Relaxed structures from a DFT study of these cases:
- the reaction Ni(SCH3)* + Cl* + CH3SH(g) → Ni(SCH3)2* + HCl(g) at a top Ni atom (originally bonded to 5 Cl) on NiCl2(10-14)
- the reaction Ni(SCH3)2* → Ni vacancy + Ni(SCH3)2(g) at a top Ni atom (originally bonded to 5 Cl) on NiCl2(10-14)
- the reaction Ni* + 2 Cl* → Ni vacancy + NiCl2(g) at a top Ni atom (originally bonded to 5 Cl) on NiCl2(10-14)
- the reaction Ni* + 2 Cl* + 2 CH3SH(g) → Ni vacancy + Ni(SCH3)2(g) + 2 HCl(g) at a top Ni atom (originally bonded to 5 Cl) on NiCl2(10-14)
- the etch reaction NiCl2(s) + 2 CH3SH(g) → Ni(SCH3)2(g) + 2 HCl(g) of bulk NiCl2 (R-3m)
- a top Ni atom (originally bonded to 5 Cl) carrying 1 SCH3 (the surface has 1 Cl fewer) on NiCl2(10-14)
- a top Ni atom (originally bonded to 5 Cl) carrying 2 SCH3 (the surface has 2 Cl fewer) on NiCl2(10-14)

They can include metastable forms and reference structures, such as a clean host or a free molecule. Learned potentials proposed many of the starting structures, and made any amorphous part.

A slab (2 C, 46 Cl, 6 H, 24 Ni and 2 S atoms, net moment 48 μB), relaxed in r2SCAN+rVV10 with the first 18 atoms held:
80
Lattice="12.4831 0 0 -4.6805 11.5724 0 0 0 27.5" pbc="T T F"
Cl 9.55 1.821 6
Cl 6.689 3.749 6
Cl 3.828 5.678 6
Cl 0.968 7.607 6
Cl -1.893 9.536 6
Cl 7.73 11.464 6
Cl 4.924 1.132 6.312
Cl 2.064 3.06 6.312
Cl -0.797 4.989 6.312
Cl 8.825 6.918 6.312
Cl 5.965 8.847 6.312
Cl 3.104 10.775 6.312
Ni 7.295 1.563 6.384
Ni 4.435 3.492 6.384
Ni 1.574 5.42 6.384
Ni -1.287 7.349 6.384
Ni 8.336 9.278 6.384
Ni 5.475 11.207 6.384
Ni 4.866 1.043 8.718
Cl 7.231 1.45 8.704
Ni 2.01 2.976 8.722
Cl 4.375 3.381 8.696
Ni -0.853 4.908 8.726
Cl 1.505 5.318 8.696
Ni 8.765 6.836 8.723
Cl -1.366 7.254 8.697
Cl 3.55 8.352 8.733
Ni 5.904 8.761 8.715
Cl 8.259 9.181 8.705
Ni 3.046 10.684 8.712
Cl 5.402 11.102 8.707
Cl 2.511 0.645 8.777
Cl -0.342 2.58 8.803
Cl 9.283 4.506 8.782
Cl 6.418 6.433 8.751
Cl 0.694 10.286 8.751
Cl 4.849 0.973 11.103
Cl 2.018 2.938 11.098
Cl -0.887 4.9 11.106
Cl 4.008 5.916 11.131
Ni 6.364 6.357 11.144
Cl 8.705 6.796 11.112
Cl 1.119 7.868 11.13
Ni 3.483 8.25 11.106
Cl 5.831 8.685 11.111
Ni 0.647 10.215 11.14
Cl 3.001 10.589 11.109
Ni 2.493 0.609 11.176
Ni -0.342 2.576 11.211
Cl 6.899 4.03 11.174
Ni 9.255 4.473 11.182
Cl -1.712 9.834 11.196
Cl 0.135 0.229 11.329
Cl 9.79 2.142 11.307
Ni 3.902 5.777 13.448
Ni 1.024 7.709 13.442
Ni 6.822 3.924 13.496
Cl 6.255 6.302 13.549
Cl 3.369 8.092 13.515
Ni -1.754 9.744 13.515
Cl 2.567 0.553 13.588
Cl -0.248 2.676 13.565
Cl 9.178 4.51 13.591
Cl 0.628 10.102 13.56
Ni 0.194 0.275 13.679
Ni 9.741 2.18 13.661
S 7.47 1.742 13.764
Cl 1.637 5.52 13.817
Cl 4.557 3.631 13.902
Cl -1.215 7.529 13.874
H 4.122 10.651 13.946
Cl 8.495 9.577 13.979
H 5.598 9.669 14.113
C 4.995 10.454 14.564
S 10.658 0.387 14.666
C 7.108 1.447 15.522
H 4.683 10.141 15.56
H 6.029 1.497 15.662
H 7.457 0.447 15.781
H 7.597 2.176 16.166

A slab (2 C, 46 Cl, 6 H, 24 Ni and 2 S atoms, net moment 48 μB), relaxed in r2SCAN+rVV10 with the first 18 atoms held:
80
Lattice="12.4831 0 0 -4.6805 11.5724 0 0 0 27.5" pbc="T T F"
Cl 9.55 1.821 6
Cl 6.689 3.749 6
Cl 3.828 5.678 6
Cl 0.968 7.607 6
Cl -1.893 9.536 6
Cl 7.73 11.464 6
Cl 4.924 1.132 6.312
Cl 2.064 3.06 6.312
Cl -0.797 4.989 6.312
Cl 8.825 6.918 6.312
Cl 5.965 8.847 6.312
Cl 3.104 10.775 6.312
Ni 7.295 1.563 6.384
Ni 4.435 3.492 6.384
Ni 1.574 5.42 6.384
Ni -1.287 7.349 6.384
Ni 8.336 9.278 6.384
Ni 5.475 11.207 6.384
Ni 4.861 1.046 8.717
Cl 7.219 1.46 8.705
Ni 2.004 2.973 8.731
Cl 4.368 3.381 8.707
Ni -0.853 4.899 8.728
Cl 1.509 5.311 8.701
Ni 8.767 6.826 8.72
Cl -1.359 7.24 8.697
Cl 3.558 8.36 8.742
Ni 5.907 8.758 8.715
Cl 8.26 9.17 8.696
Cl 0.686 10.289 8.725
Ni 3.042 10.692 8.71
Cl 5.397 11.104 8.701
Cl 2.51 0.647 8.761
Cl -0.341 2.582 8.789
Cl 9.279 4.498 8.783
Cl 6.423 6.42 8.768
Ni 2.448 0.558 11.149
Cl 4.807 0.949 11.119
Cl 1.986 2.899 11.135
Cl -0.872 4.863 11.117
Cl 8.728 6.796 11.102
Cl 1.155 7.863 11.112
Ni 3.514 8.295 11.124
Cl 5.856 8.707 11.098
Cl -1.734 9.778 11.127
Ni 0.622 10.192 11.098
Cl 2.971 10.618 11.099
Cl 0.1 0.16 11.155
Ni -0.361 2.544 11.22
Ni 9.257 4.464 11.185
Cl 4.042 5.959 11.165
Ni 6.393 6.378 11.162
Cl 9.737 2.121 11.251
Cl 6.901 4.036 11.301
Ni 1.069 7.754 13.422
Ni -1.839 9.625 13.437
Cl 9.293 4.525 13.544
Ni 3.991 5.884 13.476
Cl 3.432 8.232 13.535
Cl 0.529 10.058 13.505
Ni 7.737 11.523 13.476
Cl 2.396 0.406 13.56
Ni 9.652 2.025 13.616
S -0.557 2.192 13.56
Cl 6.321 6.371 13.579
Ni 6.898 4.056 13.658
Cl 1.729 5.598 13.778
Cl -1.18 7.445 13.829
Cl 8.4 9.351 13.842
Cl 5.426 11.266 13.788
Cl 4.593 3.716 13.944
H 5.746 1.01 14.642
S 7.751 2.306 14.804
H 2.521 11.557 14.753
H 1.243 3.064 14.879
C 0.159 3.058 14.974
H -0.222 4.076 14.992
C 6.706 0.874 15.135
H -0.144 2.521 15.872
H 6.56 0.785 16.21

A slab (2 C, 46 Cl, 6 H, 24 Ni and 2 S atoms, net moment 48 μB), relaxed in r2SCAN+rVV10 with the first 18 atoms held:
80
Lattice="12.4831 0 0 -4.6805 11.5724 0 0 0 27.5" pbc="T T F"
Cl 9.55 1.821 6
Cl 6.689 3.749 6
Cl 3.828 5.678 6
Cl 0.968 7.607 6
Cl -1.893 9.536 6
Cl 7.73 11.464 6
Cl 4.924 1.132 6.312
Cl 2.064 3.06 6.312
Cl -0.797 4.989 6.312
Cl 8.825 6.918 6.312
Cl 5.965 8.847 6.312
Cl 3.104 10.775 6.312
Ni 7.295 1.563 6.384
Ni 4.435 3.492 6.384
Ni 1.574 5.42 6.384
Ni -1.287 7.349 6.384
Ni 8.336 9.278 6.384
Ni 5.475 11.207 6.384
Ni 4.863 1.048 8.713
Cl 7.222 1.454 8.698
Ni 1.999 2.976 8.724
Cl 4.356 3.388 8.699
Ni -0.858 4.905 8.733
Cl 1.5 5.316 8.703
Ni 8.769 6.828 8.73
Cl -1.358 7.246 8.706
Cl 3.557 8.353 8.744
Ni 5.91 8.75 8.714
Cl 8.266 9.167 8.703
Cl 0.692 10.288 8.746
Ni 3.046 10.686 8.709
Cl 5.406 11.092 8.7
Cl 2.512 0.649 8.753
Cl -0.345 2.58 8.768
Cl 9.284 4.511 8.778
Cl 6.421 6.422 8.756
Ni 2.471 0.591 11.144
Cl 4.823 0.988 11.097
Cl 9.736 2.079 11.147
Cl 1.957 2.911 11.117
Cl -0.892 4.836 11.138
Ni 6.365 6.342 11.149
Cl 8.711 6.769 11.136
Ni 3.521 8.296 11.129
Cl 5.866 8.672 11.101
Ni 0.66 10.238 11.13
Cl 3.008 10.62 11.089
Cl 0.12 0.164 11.162
Ni -0.399 2.503 11.167
Cl 6.849 4.01 11.152
Ni 9.24 4.45 11.202
Cl 3.998 5.951 11.169
Cl 1.165 7.895 11.162
Cl -1.7 9.825 11.174
Ni 0.019 0.036 13.48
Ni 9.589 1.862 13.484
Ni 6.718 3.812 13.48
S 8.995 4.098 13.523
Ni 3.924 5.84 13.483
Ni 1.125 7.827 13.474
Ni -1.74 9.774 13.491
Cl 0.636 10.181 13.543
Cl 2.437 0.515 13.554
Cl -0.451 2.398 13.584
Cl 6.277 6.253 13.568
Cl 3.476 8.22 13.555
S 5.56 11.25 13.649
Cl 7.264 1.555 13.794
Cl -1.119 7.597 13.849
Cl 4.462 3.643 13.884
Cl 1.669 5.63 13.896
Cl 8.51 9.442 13.956
H -1.772 5.101 14.849
H 9.243 6.11 14.793
C 9.625 5.097 14.887
C 5.293 10.846 15.404
H 5.705 9.855 15.589
H 4.219 10.833 15.585
H 9.278 4.644 15.815
H 5.766 11.569 16.068

A slab (2 C, 46 Cl, 6 H, 24 Ni and 2 S atoms, net moment 48 μB), relaxed in r2SCAN+rVV10 with the first 18 atoms held:
80
Lattice="12.4831 0 0 -4.6805 11.5724 0 0 0 27.5" pbc="T T F"
Cl 9.55 1.821 6
Cl 6.689 3.749 6
Cl 3.828 5.678 6
Cl 0.968 7.607 6
Cl -1.893 9.536 6
Cl 7.73 11.464 6
Cl 4.924 1.132 6.312
Cl 2.064 3.06 6.312
Cl -0.797 4.989 6.312
Cl 8.825 6.918 6.312
Cl 5.965 8.847 6.312
Cl 3.104 10.775 6.312
Ni 7.295 1.563 6.384
Ni 4.435 3.492 6.384
Ni 1.574 5.42 6.384
Ni -1.287 7.349 6.384
Ni 8.336 9.278 6.384
Ni 5.475 11.207 6.384
Ni 4.86 1.047 8.718
Cl 7.219 1.458 8.699
Ni 2.002 2.976 8.734
Cl 4.359 3.387 8.704
Ni -0.852 4.901 8.735
Cl 1.505 5.318 8.708
Cl 6.42 6.421 8.745
Ni 8.772 6.826 8.718
Cl -1.354 7.241 8.704
Cl 3.555 8.357 8.741
Ni 5.909 8.755 8.705
Cl 8.267 9.168 8.7
Cl 0.683 10.289 8.744
Ni 3.039 10.689 8.705
Cl 5.402 11.096 8.7
Cl 2.51 0.65 8.765
Cl -0.336 2.587 8.781
Cl 9.284 4.5 8.766
Cl 0.116 0.151 11.14
Cl 4.816 0.979 11.109
Cl 9.72 2.092 11.145
Cl 1.968 2.907 11.141
Cl -0.903 4.841 11.144
Ni 6.382 6.362 11.13
Cl 8.724 6.76 11.109
Ni 3.522 8.31 11.123
Cl 5.871 8.687 11.084
Ni 0.644 10.23 11.129
Cl 2.989 10.628 11.082
Ni 2.461 0.571 11.162
Ni -0.381 2.52 11.216
Cl 6.861 4.02 11.181
Ni 9.23 4.425 11.163
Cl 4.021 5.968 11.161
Cl 1.164 7.894 11.161
Cl -1.707 9.797 11.179
Ni 9.577 1.856 13.468
Ni 6.798 3.929 13.501
Ni 3.987 5.9 13.473
Ni 1.111 7.838 13.473
Cl 3.485 8.256 13.54
Ni -1.769 9.704 13.499
Ni 7.747 11.501 13.461
Cl 2.427 0.457 13.562
S -0.626 2.154 13.554
Cl 9.138 4.351 13.564
Cl 6.329 6.305 13.553
Cl 0.612 10.162 13.55
S 5.442 11.162 13.572
Cl 1.74 5.668 13.843
Cl 7.326 1.729 13.94
Cl 4.536 3.709 13.904
Cl -1.126 7.525 13.904
Cl 8.475 9.368 13.936
H 1.147 3.165 14.802
H -0.334 4.159 14.826
C 0.064 3.149 14.893
C 5.236 10.838 15.347
H 5.625 9.843 15.562
H 4.172 10.872 15.583
H -0.23 2.688 15.835
H 10.444 0 15.958

A slab (2 C, 46 Cl, 6 H, 24 Ni and 2 S atoms, net moment 48 μB), relaxed in r2SCAN+rVV10 with the first 18 atoms held:
80
Lattice="12.4831 0 0 -4.6805 11.5724 0 0 0 27.5" pbc="T T F"
Cl 9.55 1.821 6
Cl 6.689 3.749 6
Cl 3.828 5.678 6
Cl 0.968 7.607 6
Cl -1.893 9.536 6
Cl 7.73 11.464 6
Cl 4.924 1.132 6.312
Cl 2.064 3.06 6.312
Cl -0.797 4.989 6.312
Cl 8.825 6.918 6.312
Cl 5.965 8.847 6.312
Cl 3.104 10.775 6.312
Ni 7.295 1.563 6.384
Ni 4.435 3.492 6.384
Ni 1.574 5.42 6.384
Ni -1.287 7.349 6.384
Ni 8.336 9.278 6.384
Ni 5.475 11.207 6.384
Cl 2.505 0.648 8.743
Ni 4.86 1.049 8.709
Cl 7.223 1.459 8.699
Ni 1.996 2.975 8.725
Cl 4.352 3.387 8.7
Ni -0.857 4.902 8.741
Cl 1.501 5.315 8.707
Cl 6.422 6.426 8.745
Ni 8.773 6.823 8.725
Cl -1.355 7.241 8.707
Cl 3.562 8.359 8.734
Ni 5.913 8.756 8.711
Cl 8.268 9.164 8.701
Cl 0.694 10.292 8.735
Ni 3.048 10.692 8.705
Cl 5.407 11.096 8.7
Cl -0.346 2.585 8.784
Cl 9.288 4.503 8.783
Cl 0.11 0.129 11.127
Ni 2.454 0.565 11.131
Cl 4.802 0.98 11.094
Cl 1.961 2.896 11.131
Cl 6.84 4.006 11.127
Cl 4.002 5.956 11.142
Ni 6.367 6.342 11.132
Cl 8.713 6.761 11.13
Cl 1.168 7.899 11.137
Ni 3.524 8.304 11.116
Cl 5.869 8.678 11.097
Cl -1.701 9.801 11.141
Ni 0.655 10.238 11.115
Cl 3.005 10.626 11.084
Cl 9.725 2.078 11.185
Ni -0.385 2.509 11.213
Ni 9.233 4.44 11.213
Cl -0.897 4.837 11.158
Ni 6.696 3.789 13.447
Ni 1.136 7.858 13.447
Ni 7.762 11.485 13.448
Cl 2.392 0.445 13.546
Ni 9.558 1.834 13.531
S -0.601 2.129 13.541
S 8.962 4.097 13.539
Ni 3.945 5.864 13.456
Cl 6.276 6.241 13.547
Cl 3.486 8.236 13.529
Ni -1.764 9.714 13.453
Cl 0.611 10.177 13.528
Cl 7.24 1.539 13.77
Cl 1.694 5.667 13.827
Cl -1.102 7.553 13.83
Cl 5.475 11.146 13.766
Cl 4.433 3.648 13.865
Cl 8.48 9.336 13.865
H 1.32 2.946 14.707
H 9.014 6.18 14.714
C 0.249 2.963 14.9
C 9.432 5.191 14.897
H -0.09 3.992 14.968
H -1.969 5.262 14.952
H 0.021 2.423 15.818
H 9.029 4.774 15.819

A molecule (2 C, 6 H, 1 Ni and 2 S atoms, net moment 2 μB), relaxed in r2SCAN+rVV10:
11
pbc="F F F"
Ni -1.171 0.324 -0.783
S -0.156 -0.162 -2.561
C 1.503 -0.684 -2.004
H 2.122 -0.816 -2.889
H 1.443 -1.63 -1.47
H 1.958 0.07 -1.365
S -2.235 0.826 0.963
C -1.038 0.555 2.315
H -0.186 1.224 2.214
H -1.546 0.77 3.253
H -0.695 -0.477 2.328

A molecule (2 C, 6 H, 1 Ni and 2 S atoms), relaxed in r2SCAN+rVV10:
11
pbc="F F F"
Ni -0.377 -0.162 -1.248
S 0.622 -1.654 -0.355
C 2.391 -1.223 -0.391
H 2.935 -2.123 -0.103
H 2.717 -0.9 -1.375
H 2.588 -0.447 0.346
S -0.839 1.569 -0.346
C -2.298 1.263 0.701
H -2.659 2.241 1.021
H -3.085 0.739 0.169
H -1.996 0.699 1.582

A molecule (2 C, 6 H, 1 Ni and 2 S atoms), relaxed in r2SCAN+rVV10:
11
pbc="F F F"
Ni -0.738 -0.208 -0.068
S -0.474 -0.516 1.951
C -1.743 0.713 1.621
H -2.738 0.405 1.937
H -1.49 1.705 1.988
H -1.882 0.901 0.481
S 0.305 -1.303 -1.384
C 1.94 -0.523 -1.596
H 2.387 -0.956 -2.491
H 1.87 0.555 -1.702
H 2.563 -0.774 -0.739
